Relaxed structures from a DFT study of the reaction O-TaCl4* + BH3 → O-TaHCl3* + BH2Cl (ligand swap with a co-reactant; following O-H* + TaCl5 → O-TaCl4* + HCl; the grafted Ta is bonded to one O and one OH of the surface) on α-cristobalite SiO2(101) with 4.9 single silanols per nm²

They can include metastable forms and reference structures, such as a clean host or a free molecule. Learned potentials proposed many of the starting structures, and made any amorphous part.

A slab (Cl3H16O64Si32Ta), relaxed in r2SCAN+rVV10 with the first 40 atoms held:
116
Lattice="12.8567 0 0 -2.0524 12.6918 0 0 0 27.5" pbc="T T F"
H 7.08 2.814 6
H 3.353 5.987 6
H -0.375 9.16 6
H 8.755 12.333 6
H 1.73 0.184 6.474
H 10.859 3.357 6.474
H 7.132 6.53 6.474
H 3.405 9.703 6.474
O 5.86 1.102 7.332
O 2.133 4.275 7.332
O 11.262 7.448 7.332
O 7.535 10.621 7.332
Si 6.589 2.542 7.355
Si 2.862 5.715 7.355
Si -0.866 8.888 7.355
Si 8.264 12.061 7.355
Si 2.254 0.295 7.843
O 9.267 0.518 7.773
Si 11.383 3.467 7.843
O 5.539 3.691 7.773
Si 7.656 6.64 7.843
O 1.812 6.864 7.773
Si 3.929 9.813 7.843
O 10.941 10.037 7.773
O 0 2.816 7.898
O 9.129 5.989 7.898
O 5.402 9.162 7.898
O 1.675 12.335 7.898
Si 5.232 0.017 8.345
O 2.383 1.84 8.29
Si 1.505 3.19 8.345
O 11.512 5.013 8.29
Si 10.634 6.363 8.345
O 7.785 8.186 8.29
Si 6.907 9.536 8.345
O 4.058 11.358 8.29
O 7.806 2.577 8.414
O 4.078 5.75 8.414
O 0.351 8.923 8.414
O 9.481 12.096 8.414
Si 1.646 8.063 8.847
Si 10.776 11.239 8.846
Si 9.105 1.719 8.852
O 10.409 2.673 8.863
Si 5.379 4.895 8.851
O 6.681 5.85 8.863
O 2.95 9.018 8.868
O -0.77 12.187 8.866
O 5.244 0.62 9.844
O 1.556 3.817 9.829
O 10.674 7.014 9.818
O 6.943 10.159 9.833
O 8.905 1.151 10.348
O 1.416 7.47 10.332
O 10.542 10.672 10.337
O 5.202 4.338 10.357
O 0.16 2.104 11.238
O 9.293 5.294 11.216
Si 4.66 0.399 11.33
Si 0.922 3.53 11.281
Si 10.041 6.729 11.27
O 5.506 8.507 11.267
Si 6.325 9.907 11.3
O 1.829 11.666 11.376
O -0.121 4.712 11.628
O 9.001 7.902 11.641
O 3.639 1.596 11.686
O 5.318 11.115 11.66
Si 9.451 1.333 11.863
Si 5.726 4.538 11.877
Si 1.949 7.613 11.85
O -0.301 10.168 11.947
Si 11.081 10.829 11.851
O 10.925 0.693 12.008
O 3.427 6.983 11.982
O 7.199 3.917 12.074
O 9.581 2.893 12.266
O 5.823 6.096 12.302
Si 4.935 7.444 12.338
O 2.077 9.175 12.265
Si 1.213 10.527 12.328
O -1.61 12.376 12.291
O 5.853 0.431 12.414
Si 12.456 1.064 12.35
O 2.084 3.558 12.404
Si 8.746 4.271 12.354
O 11.221 6.74 12.376
O 7.492 9.881 12.413
O 8.436 0.56 12.848
Si 3.429 2.756 12.802
O 4.698 3.755 12.846
Si -0.347 5.847 12.76
O 0.945 6.824 12.839
Si 8.818 9.03 12.797
O 10.076 10.048 12.833
Si 5.114 12.251 12.799
O -0.245 1.776 13.805
O 8.909 4.97 13.816
O 5.04 8.206 13.774
O 1.265 11.071 13.879
H 9.803 4.991 14.183
O -0.705 5.143 14.182
O 4.837 11.588 14.246
O 3.173 2.122 14.27
H -0.356 4.257 14.332
H 8.478 7.409 14.288
O 8.686 8.348 14.254
H 0.354 1.359 14.436
H 5.061 10.661 14.375
H 4.711 7.772 14.564
H 3.912 2.004 14.873
Ta 1.35 11.286 15.703
Cl -0.687 12.369 15.945
Cl 2.88 9.611 16.133
H 0.406 10.142 16.589
Cl 4.622 0.257 16.704

A slab (BCl4H18O64Si32Ta), relaxed in r2SCAN+rVV10 with the first 40 atoms held:
120
Lattice="12.8567 0 0 -2.0524 12.6918 0 0 0 27.5" pbc="T T F"
H 7.08 2.814 6
H 3.353 5.987 6
H -0.375 9.16 6
H 8.755 12.333 6
H 1.73 0.184 6.474
H 10.859 3.357 6.474
H 7.132 6.53 6.474
H 3.405 9.703 6.474
O 5.86 1.102 7.332
O 2.133 4.275 7.332
O 11.262 7.448 7.332
O 7.535 10.621 7.332
Si 6.589 2.542 7.355
Si 2.862 5.715 7.355
Si -0.866 8.888 7.355
Si 8.264 12.061 7.355
Si 2.254 0.295 7.843
O 9.267 0.518 7.773
Si 11.383 3.467 7.843
O 5.539 3.691 7.773
Si 7.656 6.64 7.843
O 1.812 6.864 7.773
Si 3.929 9.813 7.843
O 10.941 10.037 7.773
O 0 2.816 7.898
O 9.129 5.989 7.898
O 5.402 9.162 7.898
O 1.675 12.335 7.898
Si 5.232 0.017 8.345
O 2.383 1.84 8.29
Si 1.505 3.19 8.345
O 11.512 5.013 8.29
Si 10.634 6.363 8.345
O 7.785 8.186 8.29
Si 6.907 9.536 8.345
O 4.058 11.358 8.29
O 7.806 2.577 8.414
O 4.078 5.75 8.414
O 0.351 8.923 8.414
O 9.481 12.096 8.414
Si 9.105 1.719 8.856
O 10.407 2.674 8.865
Si 5.377 4.889 8.852
O 6.678 5.846 8.863
Si 1.651 8.063 8.851
O 2.949 9.025 8.863
Si 10.785 11.238 8.858
O -0.775 12.2 8.861
O 5.21 0.68 9.819
O 1.502 3.862 9.803
O 10.641 7.004 9.825
O 6.93 10.193 9.817
O 5.186 4.283 10.338
O 1.465 7.476 10.343
O 8.915 1.155 10.364
O 10.657 10.666 10.368
O 0.028 2.233 11.238
Si 0.807 3.655 11.235
O 5.451 8.549 11.219
Si 4.532 0.491 11.265
O 9.175 5.378 11.269
Si 9.965 6.794 11.271
Si 6.25 9.952 11.255
O 1.669 11.777 11.271
O 3.549 1.709 11.637
O -0.209 4.868 11.55
O 8.961 8.02 11.585
O 5.226 11.169 11.57
Si 9.381 1.376 11.903
Si 5.655 4.541 11.869
Si 1.936 7.71 11.876
Si 11.069 10.923 11.918
O 7.116 3.922 12.146
O 3.408 7.118 12.14
O 10.852 0.784 12.172
O 5.795 6.116 12.156
O 2.035 9.297 12.184
O -1.683 12.5 12.239
O 9.481 2.941 12.275
O 1.979 3.72 12.339
O -0.319 10.347 12.294
O 5.722 0.456 12.362
Si 12.4 1.186 12.387
Si 8.656 4.325 12.397
O 11.124 6.838 12.4
Si 4.966 7.484 12.353
O 7.401 9.989 12.388
Si 1.25 10.68 12.382
Si -0.411 5.963 12.733
Si 8.729 9.132 12.747
Si 4.988 12.299 12.691
O 8.324 0.567 12.846
Si 3.281 2.863 12.757
O 4.585 3.816 12.844
O 0.869 6.952 12.826
O 9.989 10.146 12.833
O -0.206 1.867 13.841
O 5.208 8.105 13.816
O 1.749 11.318 13.824
O 8.872 4.999 13.862
O -0.75 5.218 14.138
O 4.619 11.503 14.118
H 0.708 1.853 14.166
O 2.816 2.23 14.173
H 9.767 4.945 14.224
H 6.093 8.185 14.194
O 8.395 8.412 14.162
H -0.341 4.364 14.314
H 8.765 7.542 14.34
H 5.406 11.101 14.621
H 3.482 1.801 14.734
H 6.502 10.761 15.325
Cl 2.904 9.069 15.441
Ta 2.791 11.348 15.384
Cl 5.234 1 15.547
H 5.844 9.086 16.295
B 6.233 10.21 16.391
Cl 1.121 11.522 16.908
Cl 4.623 11.237 17.084
H 7.06 10.467 17.21

A slab (BCl4H18O64Si32Ta), relaxed in r2SCAN+rVV10 with the first 40 atoms held:
120
Lattice="12.8567 0 0 -2.0524 12.6918 0 0 0 27.5" pbc="T T F"
H 7.08 2.814 6
H 3.353 5.987 6
H -0.375 9.16 6
H 8.755 12.333 6
H 1.73 0.184 6.474
H 10.859 3.357 6.474
H 7.132 6.53 6.474
H 3.405 9.703 6.474
O 5.86 1.102 7.332
O 2.133 4.275 7.332
O 11.262 7.448 7.332
O 7.535 10.621 7.332
Si 6.589 2.542 7.355
Si 2.862 5.715 7.355
Si -0.866 8.888 7.355
Si 8.264 12.061 7.355
Si 2.254 0.295 7.843
O 9.267 0.518 7.773
Si 11.383 3.467 7.843
O 5.539 3.691 7.773
Si 7.656 6.64 7.843
O 1.812 6.864 7.773
Si 3.929 9.813 7.843
O 10.941 10.037 7.773
O 0 2.816 7.898
O 9.129 5.989 7.898
O 5.402 9.162 7.898
O 1.675 12.335 7.898
Si 5.232 0.017 8.345
O 2.383 1.84 8.29
Si 1.505 3.19 8.345
O 11.512 5.013 8.29
Si 10.634 6.363 8.345
O 7.785 8.186 8.29
Si 6.907 9.536 8.345
O 4.058 11.358 8.29
O 7.806 2.577 8.414
O 4.078 5.75 8.414
O 0.351 8.923 8.414
O 9.481 12.096 8.414
Si 1.649 8.064 8.846
Si 9.103 1.716 8.862
O 10.406 2.671 8.865
Si 5.375 4.894 8.855
O 6.682 5.843 8.865
O 2.951 9.022 8.865
Si 10.785 11.239 8.853
O -0.774 12.2 8.861
O 5.228 0.669 9.823
O 1.521 3.844 9.813
O 10.611 6.974 9.843
O 6.992 10.195 9.807
O 1.437 7.472 10.331
O 8.904 1.138 10.365
O 5.15 4.353 10.361
O 10.657 10.661 10.357
O 5.544 8.472 11.133
O 0.018 2.218 11.225
Si 0.829 3.621 11.247
Si 6.313 9.895 11.227
Si 4.568 0.451 11.272
Si 10.01 6.768 11.33
O 1.695 11.745 11.265
O 9.257 5.334 11.399
O 5.234 11.07 11.514
O -0.162 4.845 11.58
O 3.594 1.666 11.66
O 9.004 7.982 11.688
Si 1.955 7.692 11.846
Si 9.369 1.314 11.913
Si 5.652 4.543 11.891
Si 11.089 10.922 11.899
O 3.439 7.092 12.026
O 10.857 0.739 12.144
O 7.109 3.889 12.058
O 2.07 9.277 12.167
O -1.644 12.5 12.217
O 9.433 2.864 12.335
O 5.789 6.099 12.313
Si 4.979 7.488 12.294
O -0.305 10.316 12.251
O 5.763 0.379 12.364
Si 12.398 1.161 12.366
O 1.993 3.633 12.366
O 11.214 6.841 12.406
O 7.43 9.96 12.384
Si 1.26 10.646 12.364
Si 8.629 4.265 12.453
Si 5.005 12.174 12.659
O 8.342 0.434 12.838
Si 3.315 2.812 12.782
Si -0.347 5.944 12.763
O 0.941 6.928 12.838
Si 8.771 9.136 12.804
O 10.008 10.182 12.828
O 4.599 3.787 12.861
O 5.21 8.385 13.632
O -0.23 1.841 13.827
O 1.723 11.266 13.828
O 8.644 4.846 13.956
H 5.002 10.335 13.992
O 4.588 11.23 14.001
H 0.668 1.798 14.183
O 2.904 2.168 14.211
O -0.639 5.22 14.18
O 8.586 8.438 14.243
H -0.395 4.294 14.286
H 9.436 5.255 14.315
H 5.275 8.036 14.53
H 3.593 1.748 14.745
H 8.068 8.897 14.914
Cl 2.717 8.904 15.338
Ta 2.782 11.208 15.374
Cl 5.428 0.796 15.5
H 6.542 9.963 15.526
H 5.417 8.473 16.371
B 6.046 9.491 16.524
Cl 1.156 11.47 16.92
Cl 4.622 10.873 17.007
H 6.733 9.525 17.5

A slab (BCl4H18O64Si32Ta), relaxed in r2SCAN+rVV10 with the first 40 atoms held:
120
Lattice="12.8567 0 0 -2.0524 12.6918 0 0 0 27.5" pbc="T T F"
H 7.08 2.814 6
H 3.353 5.987 6
H -0.375 9.16 6
H 8.755 12.333 6
H 1.73 0.184 6.474
H 10.859 3.357 6.474
H 7.132 6.53 6.474
H 3.405 9.703 6.474
O 5.86 1.102 7.332
O 2.133 4.275 7.332
O 11.262 7.448 7.332
O 7.535 10.621 7.332
Si 6.589 2.542 7.355
Si 2.862 5.715 7.355
Si -0.866 8.888 7.355
Si 8.264 12.061 7.355
Si 2.254 0.294 7.843
O 9.266 0.518 7.774
Si 11.383 3.467 7.843
O 5.539 3.691 7.774
Si 7.656 6.64 7.843
O 1.812 6.864 7.774
Si 3.929 9.813 7.843
O 10.942 10.037 7.774
O 0 2.816 7.898
O 9.129 5.989 7.898
O 5.402 9.162 7.898
O 1.675 12.335 7.898
Si 5.232 0.017 8.345
O 2.383 1.84 8.29
Si 1.505 3.19 8.345
O 11.512 5.013 8.29
Si 10.634 6.363 8.345
O 7.785 8.186 8.29
Si 6.907 9.536 8.345
O 4.058 11.358 8.29
O 7.806 2.577 8.414
O 4.078 5.75 8.414
O 0.351 8.923 8.414
O 9.48 12.096 8.414
Si 5.375 4.886 8.847
Si 9.106 1.719 8.857
O 10.406 2.677 8.863
O 6.675 5.847 8.864
Si 1.655 8.062 8.851
O 2.95 9.027 8.863
Si 10.787 11.238 8.859
O -0.775 12.201 8.861
O 5.238 0.681 9.821
O 1.509 3.872 9.798
O 10.578 7.026 9.828
O 6.904 10.221 9.794
O 5.176 4.237 10.312
O 1.51 7.455 10.341
O 8.933 1.146 10.362
O 10.68 10.66 10.372
Si 0.833 3.678 11.242
Si 6.256 10.013 11.244
Si 4.576 0.511 11.279
O 0.053 2.26 11.254
O 9.2 5.396 11.335
Si 9.974 6.815 11.314
O 5.489 8.598 11.302
O 1.713 11.803 11.292
O 3.594 1.736 11.633
O -0.17 4.898 11.564
O 5.222 11.211 11.567
O 8.948 8.006 11.747
Si 5.685 4.513 11.824
Si 9.424 1.378 11.893
Si 1.99 7.72 11.868
Si -1.711 10.942 11.907
O 5.853 6.1 12.022
O 10.894 0.776 12.15
O 7.139 3.873 12.081
O 2.099 9.311 12.117
O 3.462 7.127 12.171
O -1.622 12.52 12.202
O 9.529 2.944 12.252
O 2.019 3.746 12.333
Si 5.035 7.442 12.35
O 7.48 10.131 12.284
O -0.252 10.357 12.285
O 5.757 0.491 12.392
Si 12.436 1.189 12.383
Si 8.662 4.299 12.409
O 11.184 6.885 12.38
Si 1.323 10.687 12.394
Si -0.366 6.003 12.74
Si 8.758 9.268 12.738
Si 5.025 12.331 12.711
O 8.369 0.586 12.849
Si 3.317 2.886 12.753
O 4.618 3.845 12.842
O 0.924 6.98 12.829
O 10.076 10.168 12.849
O 5.535 7.856 13.838
O 1.839 11.27 13.839
O -0.179 1.834 13.852
O 8.761 4.908 13.905
O 4.717 11.519 14.142
H 0.735 1.835 14.173
O 2.85 2.251 14.167
O -0.718 5.289 14.152
H 9.637 5.011 14.292
H 7.639 8.052 14.272
O 8.343 8.727 14.27
H -0.265 4.476 14.394
H 4.922 8.281 14.455
H 5.501 11.077 14.556
H 3.501 1.778 14.711
H 6.639 10.078 15.009
H 8.499 10.884 15.017
Cl 2.973 8.918 15.213
B 7.818 9.939 15.309
Ta 2.828 11.269 15.471
Cl 5.168 0.911 15.615
H 7.96 9.477 16.403
Cl 1.029 11.239 16.833
Cl 4.465 11.025 17.106

A slab (Cl3H16O64Si32Ta), relaxed in r2SCAN+rVV10 with the first 40 atoms held:
116
Lattice="12.8567 0 0 -2.0524 12.6918 0 0 0 27.5" pbc="T T F"
H 7.08 2.814 6
H 3.353 5.987 6
H -0.375 9.16 6
H 8.755 12.333 6
H 1.73 0.184 6.474
H 10.859 3.357 6.474
H 7.132 6.53 6.474
H 3.405 9.703 6.474
O 5.86 1.102 7.332
O 2.133 4.275 7.332
O 11.262 7.448 7.332
O 7.535 10.621 7.332
Si 6.589 2.542 7.355
Si 2.862 5.715 7.355
Si -0.866 8.888 7.355
Si 8.264 12.061 7.355
Si 2.254 0.295 7.843
O 9.267 0.518 7.773
Si 11.383 3.467 7.843
O 5.539 3.691 7.773
Si 7.656 6.64 7.843
O 1.812 6.864 7.773
Si 3.929 9.813 7.843
O 10.941 10.037 7.773
O 0 2.816 7.898
O 9.129 5.989 7.898
O 5.402 9.162 7.898
O 1.675 12.335 7.898
Si 5.232 0.017 8.345
O 2.383 1.84 8.29
Si 1.505 3.19 8.345
O 11.512 5.013 8.29
Si 10.634 6.363 8.345
O 7.785 8.186 8.29
Si 6.907 9.536 8.345
O 4.058 11.358 8.29
O 7.806 2.577 8.414
O 4.078 5.75 8.414
O 0.351 8.923 8.414
O 9.481 12.096 8.414
Si 1.645 8.06 8.842
Si 9.107 1.721 8.854
O 10.408 2.675 8.864
Si 5.377 4.893 8.855
O 6.68 5.847 8.863
O 2.949 9.018 8.866
Si 10.786 11.238 8.855
O -0.774 12.2 8.861
O 5.232 0.665 9.825
O 1.528 3.852 9.81
O 10.637 7.011 9.822
O 6.931 10.153 9.837
O 1.403 7.43 10.306
O 8.925 1.154 10.359
O 5.18 4.338 10.361
O 10.66 10.664 10.361
O 0.074 2.189 11.214
Si 0.846 3.612 11.245
Si 4.573 0.451 11.277
O 9.19 5.369 11.261
Si 9.978 6.786 11.275
O 5.468 8.53 11.298
Si 6.285 9.927 11.296
O 1.737 11.725 11.282
O 3.572 1.657 11.638
O -0.188 4.804 11.575
O 8.972 8.002 11.618
O 5.273 11.158 11.597
Si 1.915 7.634 11.822
Si 9.415 1.38 11.889
Si 5.659 4.547 11.897
Si -1.748 10.907 11.902
O 3.383 6.994 12.004
O 10.885 0.774 12.14
O 7.127 3.924 12.119
O 2.072 9.215 12.118
O -0.28 10.301 12.232
O -1.632 12.48 12.242
O 9.507 2.944 12.265
O 5.772 6.108 12.301
O 5.759 0.449 12.38
Si 12.435 1.157 12.368
O 2.006 3.648 12.367
Si 8.666 4.32 12.387
O 11.151 6.8 12.386
Si 4.888 7.459 12.364
O 7.437 9.948 12.425
Si 1.293 10.598 12.353
Si -0.405 5.913 12.74
Si 5.036 12.304 12.706
O 8.367 0.58 12.843
Si 3.32 2.799 12.771
O 0.882 6.894 12.817
Si 8.792 9.119 12.788
O 10.028 10.16 12.829
O 4.61 3.769 12.853
O -0.191 1.852 13.823
O 5.002 8.202 13.803
O 1.785 11.141 13.826
O 8.829 4.988 13.858
O 4.689 11.567 14.15
H 0.71 1.806 14.176
O 2.908 2.148 14.194
H 9.726 5.058 14.211
O -0.745 5.184 14.151
O 8.696 8.446 14.249
H -0.394 4.299 14.3
H 8.312 7.569 14.329
H 4.532 7.853 14.565
H 5.421 11.151 14.626
H 3.539 1.635 14.72
Ta 2.703 10.887 15.446
Cl 2.011 8.674 15.489
Cl 4.838 0.457 16.079
H 1.411 11.008 16.577
Cl 4.54 10.267 16.748
